Computed properties of Ag4FCl3 (P4/mmm)

The formula and the starting structure were drawn at random, so another structure may well be more stable.

VASP relaxed the cell in PBEsol, with PBE PAW potentials (F, Cl, Ag), a 520 eV cutoff, Gaussian smearing of 0.02 eV. That geometry also served for the hybrid HSE06@PBE (GPAW) and rSCAN (VASP). A copy was also relaxed with the machine-learned potential SevenNet-0.

Computing times, on virtual CPUs of a shared server
Method | k-points | One run
PBEsol (VASP) | 7×7×3 | not given
rSCAN (VASP) | 7×7×3 | not given
HSE06@PBE (GPAW) | 4×4×2 | 4.9 min on 2 CPUs
SevenNet-0 | n/a | under 1 s on 1 CPU
One run is the wall time to compute the 8-atom cell from scratch, at fixed geometry with those k-points, plus any analysis of its bands, orbitals and charges, which differs between methods.

A machine-learned potential finds that this structure, once disturbed, distorts and gains at least 6 meV per atom.

Property | Method and value
Band gap (eV) | PBEsol gives 0.48, HSE06@PBE gives 2.05, rSCAN gives 1.13
Formation energy (eV/atom) | PBEsol gives −0.528, SevenNet-0 gives −0.614
Volume per atom (Å³) | PBEsol gives 18.84, SevenNet-0 gives 20.93
Bulk modulus (GPa) | SevenNet-0 gives 34
Harmonic-mean electron mass (m_e) | PBEsol gives 0.284, rSCAN gives 0.314
Harmonic-mean hole mass (m_e) | PBEsol gives 0.64, rSCAN gives 0.68

In PBEsol the gap is indirect; the valence edge is mainly Ag d and Cl p; the conduction edge is mainly Ag s and Cl s. The tight-binding model GFN1-xTB disagrees on the harmonic-mean electron mass, giving 0.898 m_e.

At 0 K, PBEsol finds almost no stiffness against one strain.

The crystal is tetragonal (P4/mmm). Its primitive cell in extended XYZ format, in Å:
8
Lattice="0 -2.6868 2.6868 0 2.6868 2.6868 -10.4385 0 0" pbc="T T T"
F -5.219 0 2.687
Cl 0 0 2.687
Cl -2.737 0 0
Cl -7.702 0 0
Ag 0 0 0
Ag -2.849 0 2.687
Ag -5.219 0 0
Ag -7.59 0 2.687